Relaxed surfaces of KCs3Li2P2O8 (P21/m)

Miller indices refer to the conventional cell with roughly a = 11.9 Å, b = 5.8 Å, c = 8.0 Å, beta = 85.9°. A slab's termination, or an adsorbate's site, needn't be the most stable one. Unless it was free, the lattice is the bulk crystal's, which may come from another functional.

A (100) slab (6 Cs, 2 K, 4 Li, 16 O and 4 P atoms), relaxed in r2SCAN:
32
Lattice="5.7621 0 0 0 7.9683 0 0 0 26.1754" pbc="T T F"
Cs 4.322 0.641 8.175
Cs 1.441 3.731 8.421
O 1.441 0.557 8.953
O 4.322 3.5 9.302
O 0.18 6.346 9.35
O 2.701 6.346 9.35
Li 4.322 5.438 9.719
P 1.441 7.167 9.704
Li 1.441 1.472 10.744
P 4.322 3.184 10.827
O 3.044 2.399 11.2
O 5.599 2.399 11.2
O 1.441 7.504 11.22
O 4.322 4.556 11.56
K 1.441 4.761 11.967
Cs 4.322 7.576 12.168
Cs 1.441 1.203 14.008
K 4.322 4.018 14.208
O 1.441 4.223 14.616
O 4.322 1.275 14.955
O 0.163 6.38 14.975
O 2.718 6.38 14.975
P 1.441 5.594 15.349
Li 4.322 7.307 15.431
P 4.322 1.612 16.471
Li 1.441 3.341 16.457
O 3.061 2.432 16.825
O 5.583 2.432 16.825
O 1.441 5.279 16.874
O 4.322 0.253 17.222
Cs 4.322 5.048 17.755
Cs 1.441 0.169 18

A (011) slab (18 Cs, 6 K, 12 Li, 48 O and 12 P atoms), relaxed in r2SCAN:
96
Lattice="9.8334 0 0 0.6568 11.8637 0 0 0 29.5563" pbc="T T F"
Li 1.686 9.193 8.483
Cs 7.337 5.281 8.614
Li 6.561 8.718 8.569
Cs 2.3 1.283 8.699
O 7.495 10.337 8.785
Cs 7.814 1.259 8.984
O 4.97 2.549 9.037
O 2.511 7.56 8.982
O 9.999 9.973 9.044
O 10.017 3.961 9.084
O 5.035 7.963 9.179
K 2.9 5.016 9.311
O 8.292 8.064 9.343
O 3.33 9.874 9.279
P 8.603 9.575 9.553
P 3.633 8.391 9.657
P 4.968 2.873 10.542
P 9.916 3.732 10.6
O 5.258 4.385 10.772
O 0.361 2.224 10.91
Cs 5.628 11.092 10.902
O 3.584 2.495 11.14
O 8.523 4.143 11.146
K 0.66 7.295 11.059
O 8.527 9.914 11.064
O 3.532 8.201 11.191
O 6.085 2.096 11.296
O 1.164 4.554 11.365
Cs 1.64 10.909 11.597
Cs 6.538 7.187 11.786
Li 6.816 3.841 11.91
Li 1.913 2.79 11.991
Li 8.292 9.618 12.9
Li 3.372 8.626 13.006
Cs 3.605 5.32 13.154
Cs 8.49 1.494 13.267
O 4.129 10.407 13.449
O 9.018 7.768 13.519
O 6.638 10.076 13.69
O 1.631 2.445 13.814
O 6.654 4.312 13.754
K 9.437 5.08 13.793
O 1.678 8.166 13.756
Cs 4.541 1.415 13.908
O 9.845 10.071 13.994
O 4.993 8.187 14.154
P 10.115 8.563 14.283
P 5.251 9.714 14.267
P 1.567 2.897 15.289
P 6.536 4.049 15.274
O 1.825 4.424 15.403
O 6.807 2.54 15.562
Cs 2.277 11.197 15.648
O 5.187 10.166 15.742
O 5.14 4.445 15.8
K 7.215 7.531 15.763
O 9.997 8.299 15.802
O 0.181 2.536 15.866
O 7.633 4.843 16.037
O 2.689 2.205 16.107
Cs 8.161 11.117 16.289
Cs 3.213 7.292 16.402
Li 3.446 3.986 16.55
Li 8.359 2.993 16.656
Li 9.835 8.77 17.646
Li 4.905 9.821 17.566
Cs 10.114 5.425 17.77
Cs 5.178 1.703 17.96
O 5.654 8.057 18.191
O 0.733 10.515 18.261
O 3.286 4.41 18.365
O 8.128 8.469 18.411
O 3.234 10.117 18.416
O 8.125 2.697 18.492
K 6.158 5.316 18.498
O 6.457 10.387 18.646
Cs 1.19 1.52 18.654
O 1.56 8.227 18.784
P 6.736 8.88 18.956
P 1.85 9.739 19.015
P 3.185 4.221 19.899
P 8.049 3.037 20.003
O 8.36 4.547 20.213
K 3.918 7.595 20.245
O 3.488 2.737 20.277
O 1.783 4.649 20.377
O 6.652 2.639 20.512
O 6.635 8.65 20.472
O 1.848 10.062 20.519
O 4.307 5.052 20.574
Cs 8.838 11.352 20.572
O 9.156 2.274 20.772
Cs 9.314 7.331 20.942
Cs 4.518 11.329 20.858
Li 0.257 3.893 20.987
Li 5.132 3.418 21.073

A (001) slab (12 Cs, 4 K, 8 Li, 32 O and 8 P atoms), relaxed in r2SCAN with the first 36 atoms held:
64
Lattice="5.7621 0 0 0 11.8818 0 0 0 33.7662" pbc="T T F"
O 0.164 3.616 12.823
O 2.717 3.616 12.823
O 0.185 9.288 13.146
O 2.696 9.288 13.146
Li 4.322 3.135 13.741
P 1.441 8.845 13.929
O 1.441 7.308 14.141
Cs 4.322 6.385 14.215
Cs 1.441 0.533 14.289
O 4.322 1.317 14.534
O 1.441 9.477 15.346
Cs 4.322 10.262 15.592
O 4.322 3.486 15.74
Cs 1.441 4.41 15.666
P 4.322 1.95 15.952
Li 1.441 7.659 16.14
O 3.066 1.507 16.734
O 5.578 1.507 16.734
O 3.045 7.179 17.057
O 5.598 7.179 17.057
Li 1.441 1.848 17.626
P 4.322 7.478 17.876
O 4.322 8.971 18.329
Cs 1.441 9.879 18.447
K 4.322 4.004 18.514
O 1.441 3.621 18.651
O 4.322 6.631 19.179
K 1.441 6.247 19.316
Cs 4.322 0.373 19.384
O 1.441 1.28 19.502
P 1.441 2.773 19.954
Li 4.322 8.403 20.204
O 0.164 3.072 20.773
O 2.717 3.072 20.773
O 0.185 8.745 21.096
O 2.696 8.745 21.096
Li 1.441 7.476 8.474
O 3.04 7.775 9.144
O 5.603 7.775 9.144
P 4.322 8.091 9.941
O 4.322 9.577 10.388
Cs 1.441 10.341 10.43
O 1.441 4.242 10.735
K 4.322 4.636 10.714
O 4.322 7.236 11.245
K 1.441 6.755 11.47
Cs 4.322 0.877 11.587
O 1.441 1.818 11.557
P 1.441 3.318 11.967
Li 4.322 8.967 12.26
Li 4.322 2.581 21.677
P 1.441 8.281 21.9
Cs 4.322 5.881 22.012
O 1.441 6.735 22.011
Cs 1.441 11.806 22.198
O 4.322 0.789 22.543
O 1.441 8.948 23.285
Cs 1.441 3.883 23.516
O 4.322 3.036 23.598
Cs 4.322 9.72 23.682
P 4.322 1.522 23.919
O 3.054 1.123 24.701
O 5.589 1.123 24.701
Li 1.441 0.961 25.354

A (201) slab (18 Cs, 6 K, 12 Li, 48 O and 12 P atoms), relaxed in r2SCAN:
96
Lattice="5.7621 0 0 0 19.2178 0 0 0 34.6014" pbc="T T F"
Cs 1.441 2.437 8.338
O 4.322 1.622 8.865
Li 1.441 18.383 9.068
O 3.043 18.775 9.599
O 5.6 18.775 9.599
P 4.322 0.402 9.813
Li 4.322 2.818 10.421
O 0.181 3.757 10.694
O 2.7 3.757 10.694
Cs 4.322 6.266 11.128
O 4.322 0.955 11.266
Cs 1.441 15.947 11.294
P 1.441 4.169 11.49
K 1.441 0.9 11.844
O 1.441 5.694 11.765
O 4.322 15.606 12.038
O 1.441 3.465 12.873
O 4.322 13.247 13.023
K 4.322 18.086 13.051
Cs 1.441 8.417 13.237
P 4.322 14.755 13.32
O 1.441 17.92 13.449
Cs 1.441 12.562 13.55
Cs 4.322 2.946 13.663
Li 1.441 5.252 13.738
O 4.322 7.708 13.792
O 3.056 15.107 14.173
O 5.587 15.107 14.173
Li 1.441 16.04 14.428
O 3.046 5.685 14.649
O 5.597 5.685 14.649
P 4.322 6.541 14.822
P 1.441 18.54 14.878
O 0.165 0.177 15.063
O 2.716 0.177 15.063
Li 4.322 9.012 15.295
O 0.187 9.92 15.579
O 2.694 9.92 15.579
O 1.441 17.349 15.879
Li 4.322 0.634 16.005
Cs 1.441 2.941 16.09
Cs 4.322 12.529 16.052
O 4.322 7.192 16.231
P 1.441 10.335 16.38
Cs 4.322 16.693 16.525
O 1.441 11.866 16.626
K 1.441 7.06 16.688
O 4.322 2.475 16.822
O 1.441 9.666 17.779
K 4.322 5.081 17.913
O 4.322 0.275 17.975
Cs 1.441 14.667 18.076
P 4.322 1.806 18.222
O 1.441 4.949 18.371
Cs 4.322 9.2 18.512
Cs 1.441 18.83 18.55
Li 1.441 11.507 18.597
O 4.322 14.01 18.722
O 3.069 2.222 19.022
O 5.575 2.222 19.022
Li 1.441 3.129 19.307
O 3.046 11.965 19.539
O 5.597 11.965 19.539
P 4.322 12.819 19.724
P 1.441 5.601 19.78
O 0.165 6.457 19.952
O 2.716 6.457 19.952
Li 4.322 15.319 20.173
O 0.175 16.252 20.428
O 2.706 16.252 20.428
O 1.441 4.434 20.809
Li 4.322 6.889 20.863
Cs 1.441 9.195 20.939
Cs 4.322 18.797 21.051
O 4.322 13.439 21.152
P 1.441 16.604 21.281
Cs 4.322 3.725 21.364
K 1.441 13.273 21.55
O 1.441 18.112 21.579
O 4.322 8.676 21.728
O 1.441 15.753 22.563
O 4.322 6.448 22.837
K 4.322 11.242 22.758
P 4.322 7.973 23.111
O 1.441 11.186 23.335
Cs 4.322 15.412 23.307
Cs 1.441 5.875 23.474
O 3.062 8.384 23.907
O 5.581 8.384 23.907
Li 1.441 9.323 24.181
P 1.441 11.74 24.789
O 0.162 12.584 25.003
O 2.719 12.584 25.003
Li 4.322 12.977 25.533
O 1.441 10.519 25.736
Cs 4.322 9.705 26.263

A (111) slab (18 Cs, 6 K, 12 Li, 48 O and 12 P atoms), relaxed in r2SCAN:
96
Lattice="9.8334 0 0 4.0332 12.5743 0 0 0 31.4013" pbc="T T F"
Cs 1.977 0.348 8.527
O 4.839 0.919 9.096
Cs 7.359 3.298 9.461
Cs 8.968 10.086 9.466
O 10.181 2.469 9.856
K 3.023 3.236 10.461
P 4.968 0.7 10.61
O 2.462 5.74 10.613
Li 6.513 6.814 10.699
O 0.387 0.142 10.839
Li 11.525 7.41 10.835
O 4.977 5.955 11
O 10.113 12.254 10.985
O 3.599 0.169 11.134
P 9.98 1.645 11.143
O 8.27 6.036 11.138
O 5.339 2.026 11.338
O 7.437 8.353 11.347
O 9.926 8.002 11.396
P 3.576 6.182 11.598
O 8.576 1.873 11.754
P 8.567 7.392 11.823
O 3.297 7.691 11.871
Li 1.926 0.129 12.027
Li 6.892 1.082 12.205
O 1.221 2.052 12.197
K 10.413 4.678 12.532
Cs 12.678 10.97 12.459
O 3.434 5.352 12.895
Cs 6.556 4.3 13.109
Cs 8.6 10.699 13.21
O 8.551 7.231 13.359
O 5.703 11.7 13.575
Cs 5.597 8.354 13.752
Cs 3.719 1.981 13.926
O 6.731 0.796 14.087
Cs 11.468 7.872 14.373
K 9.48 1.626 14.49
Li 3.308 5.194 14.756
O 8.965 4.325 14.983
Li 8.245 6.263 15.023
O 10.936 11.054 15.121
P 5.651 11.591 15.113
O 1.612 4.64 15.387
P 10.647 12.563 15.399
O 4.278 11.033 15.536
O 4.939 4.383 15.639
O 6.783 10.652 15.61
O 1.879 0.404 15.762
O 4.069 6.71 15.791
O 6.573 6.329 15.865
O 5.206 0.147 16.014
P 10.038 4.799 16.002
P 5.201 5.77 16.288
O 9.748 6.307 16.28
O 7.686 0.462 16.419
Li 12.439 11.098 16.378
Li 7.543 12.167 16.645
K 7.171 3.161 16.911
Cs 9.217 9.49 17.028
O 9.92 3.991 17.314
Cs 3.099 2.806 17.475
Cs 5.254 9.008 17.649
O 5.148 5.661 17.826
O 12.134 10.131 18.042
Cs 2.251 6.662 18.192
Cs 0.262 0.487 18.293
O 7.417 12.01 18.506
K 6.239 0.109 18.87
Cs 8.007 6.392 18.943
O 5.597 2.735 19.204
Li 9.759 3.705 19.196
Li 4.892 4.658 19.375
O 7.555 9.67 19.531
O 8.076 2.914 19.648
P 12.117 9.969 19.579
P 7.275 11.179 19.804
O 10.759 9.36 20.005
O 1.479 2.761 20.063
O 3.414 9.008 20.054
P 6.671 3.142 20.259
O 3.219 4.618 20.268
O 12.415 11.326 20.264
O 10.572 5.107 20.417
O 5.874 11.406 20.401
O 6.431 4.645 20.562
Li 9.16 9.952 20.567
Li 4.339 10.547 20.702
P 1.85 4.087 20.791
O 8.389 11.621 20.789
K 3.795 1.551 20.941
O 6.47 2.318 21.545
Cs 9.293 1.489 21.94
Cs 11.716 7.276 21.935
O 1.979 3.868 22.306
Cs 4.841 4.439 22.874

A (10-1) slab (12 Cs, 4 K, 8 Li, 32 O and 8 P atoms), relaxed in r2SCAN:
64
Lattice="5.7621 0 0 0 14.7509 0 0 0 29.8868" pbc="T T F"
Li 4.322 9.226 8.417
Cs 4.322 5.826 8.802
O 1.441 6.699 8.964
O 0.174 8.908 8.969
O 2.707 8.908 8.969
P 1.441 8.162 9.452
Cs 4.322 13.322 9.554
O 1.441 14 9.978
O 1.441 1.683 10.782
Li 1.441 6.063 10.845
O 1.441 8.11 11.004
K 4.322 1.993 11.114
P 1.441 0.201 11.194
Cs 1.441 11.269 11.431
O 3.057 5.329 11.546
O 5.586 5.329 11.546
Cs 4.322 8.649 11.734
O 0.159 14.671 12.051
O 2.722 14.671 12.051
O 4.322 11.824 12.163
P 4.322 5.16 12.414
Li 4.322 13.797 12.603
K 1.441 3.34 12.832
O 4.322 3.76 13.083
O 4.322 6.203 13.568
P 4.322 11.535 13.692
Cs 1.441 6.893 13.958
O 3.064 10.724 14.07
O 5.579 10.724 14.07
O 4.322 12.918 14.4
Cs 1.441 13.791 14.732
Li 4.322 4.723 14.886
Li 1.441 10.552 15.001
Cs 4.322 1.484 15.155
O 1.441 2.357 15.487
O 0.183 4.551 15.817
O 2.698 4.551 15.817
Cs 4.322 8.382 15.929
P 1.441 3.74 16.195
O 1.441 9.072 16.319
O 1.441 11.515 16.804
K 4.322 11.935 17.055
Li 1.441 1.478 17.284
P 1.441 10.115 17.473
O 1.441 3.451 17.724
O 3.04 0.604 17.836
O 5.603 0.604 17.836
Cs 1.441 6.626 18.153
O 0.176 9.946 18.341
O 2.705 9.946 18.341
Cs 4.322 4.006 18.456
P 4.322 0.323 18.693
K 1.441 13.282 18.773
O 4.322 7.165 18.883
Li 4.322 9.212 19.041
O 4.322 13.592 19.105
O 4.322 1.275 19.908
Cs 1.441 1.953 20.333
P 4.322 7.113 20.434
O 3.055 6.367 20.918
O 5.588 6.367 20.918
O 4.322 8.576 20.922
Cs 1.441 9.449 21.085
Li 1.441 6.049 21.47

A (10-1) slab (18 Cs, 6 K, 12 Li, 48 O and 12 P atoms), relaxed in r2SCAN:
96
Lattice="5.7621 0 0 0 14.7509 0 0 0 36.2903" pbc="T T F"
Li 4.322 9.349 8.428
Cs 4.322 5.94 8.735
O 1.441 6.835 8.919
O 0.174 9.043 8.987
O 2.707 9.043 8.987
P 1.441 8.284 9.449
Cs 4.322 13.217 9.623
O 1.441 13.945 10.03
O 1.441 1.633 10.812
Li 1.441 6.154 10.785
O 1.441 8.189 10.999
K 4.322 1.918 11.078
P 1.441 0.155 11.239
O 3.056 5.41 11.457
O 5.587 5.41 11.457
Cs 1.441 11.296 11.576
Cs 4.322 8.694 11.738
O 0.157 14.629 12.096
O 2.724 14.629 12.096
P 4.322 5.206 12.314
O 4.322 11.794 12.284
K 1.441 3.39 12.749
Li 4.322 13.767 12.663
O 4.322 3.784 12.933
O 4.322 6.21 13.504
P 4.322 11.544 13.819
Cs 1.441 6.894 13.94
O 3.063 10.744 14.22
O 5.58 10.744 14.22
O 4.322 12.943 14.489
Li 4.322 4.688 14.749
Cs 1.441 13.785 14.869
Cs 4.322 1.457 14.993
Li 1.441 10.584 15.181
O 1.441 2.247 15.378
O 0.187 4.451 15.638
O 2.694 4.451 15.638
Cs 4.322 8.443 15.938
P 1.441 3.648 16.045
O 1.441 9.121 16.501
O 1.441 11.561 16.994
Li 1.441 1.433 17.243
K 4.322 12.009 17.162
O 1.441 3.398 17.576
P 1.441 10.16 17.664
O 3.048 0.539 17.766
O 5.595 0.539 17.766
Cs 1.441 6.535 18.076
Cs 4.322 3.998 18.215
O 0.167 9.994 18.524
O 2.714 9.994 18.524
P 4.322 0.373 18.626
O 4.322 7.134 18.714
Li 4.322 9.099 19.047
K 1.441 13.274 19.128
O 4.322 13.723 19.296
O 4.322 1.411 19.789
P 4.322 6.885 20.245
Cs 1.441 2.09 20.352
O 3.068 6.082 20.653
O 5.575 6.082 20.653
O 4.322 8.286 20.912
Li 4.322 14.699 21.11
Cs 1.441 9.075 21.297
Cs 4.322 11.498 21.421
Li 1.441 5.845 21.541
O 1.441 12.341 21.801
O 0.182 14.54 22.07
O 2.699 14.54 22.07
Cs 4.322 3.639 22.35
P 1.441 13.74 22.471
O 1.441 4.323 22.786
O 1.441 6.749 23.358
K 4.322 7.143 23.541
Li 1.441 11.517 23.627
P 1.441 5.327 23.976
O 1.441 13.49 24.007
O 3.038 10.654 24.195
O 5.605 10.654 24.195
Cs 1.441 1.839 24.553
Cs 4.322 13.988 24.714
O 0.175 5.123 24.834
O 2.706 5.123 24.834
P 4.322 10.378 25.051
K 1.441 8.614 25.212
O 4.322 2.344 25.291
Li 4.322 4.379 25.505
O 4.322 8.9 25.479
O 4.322 11.338 26.261
Cs 1.441 12.066 26.668
P 4.322 2.249 26.842
O 3.055 1.49 27.304
O 5.588 1.49 27.304
O 4.322 3.698 27.371
Cs 1.441 4.593 27.556
Li 1.441 1.184 27.862

A (101) slab (12 Cs, 4 K, 8 Li, 32 O and 8 P atoms), relaxed in r2SCAN:
64
Lattice="5.7621 0 0 0 13.8476 0 0 0 30.6554" pbc="T T F"
Li 1.441 11.475 8.565
Cs 1.441 0.885 8.977
O 4.322 0.008 9.219
O 3.042 11.667 9.206
O 5.602 11.667 9.206
P 4.322 12.387 9.696
Cs 1.441 8.508 9.815
O 4.322 7.93 10.409
O 4.322 5.377 10.495
Cs 1.441 4.574 10.722
Li 4.322 0.622 11.087
O 4.322 12.412 11.25
P 4.322 6.683 11.307
O 0.19 1.355 11.686
O 2.691 1.355 11.686
K 1.441 12.19 11.774
O 3.056 6.71 12.229
O 5.587 6.71 12.229
K 4.322 9.877 12.226
O 1.441 9.594 12.536
P 1.441 1.478 12.583
Li 1.441 7.501 12.79
Cs 4.322 3.645 13.048
O 1.441 2.831 13.335
O 1.441 0.369 13.667
P 1.441 9.681 14.09
Cs 4.322 13.526 14.182
O 1.441 8.215 14.614
O 0.167 10.417 14.564
O 2.714 10.417 14.564
Cs 4.322 7.384 14.998
Li 1.441 1.825 15.068
Li 4.322 10.532 15.587
Cs 1.441 4.972 15.658
O 4.322 4.141 16.042
O 3.048 1.939 16.091
O 5.595 1.939 16.091
Cs 1.441 12.678 16.474
P 4.322 2.676 16.565
O 4.322 11.987 16.988
O 4.322 9.525 17.321
Cs 1.441 8.712 17.608
Li 4.322 4.855 17.865
O 4.322 2.762 18.119
P 4.322 10.879 18.073
K 1.441 2.48 18.429
O 0.175 5.647 18.426
O 2.706 5.647 18.426
K 4.322 0.166 18.882
O 3.071 11.001 18.97
O 5.572 11.001 18.97
P 1.441 5.674 19.349
O 1.441 13.792 19.405
Li 1.441 11.735 19.568
Cs 4.322 7.782 19.934
O 1.441 4.426 20.247
O 1.441 6.979 20.161
Cs 4.322 3.848 20.841
P 1.441 13.817 20.96
O 0.161 0.689 21.45
O 2.721 0.689 21.45
O 1.441 12.348 21.437
Cs 4.322 11.471 21.678
Li 4.322 0.881 22.09
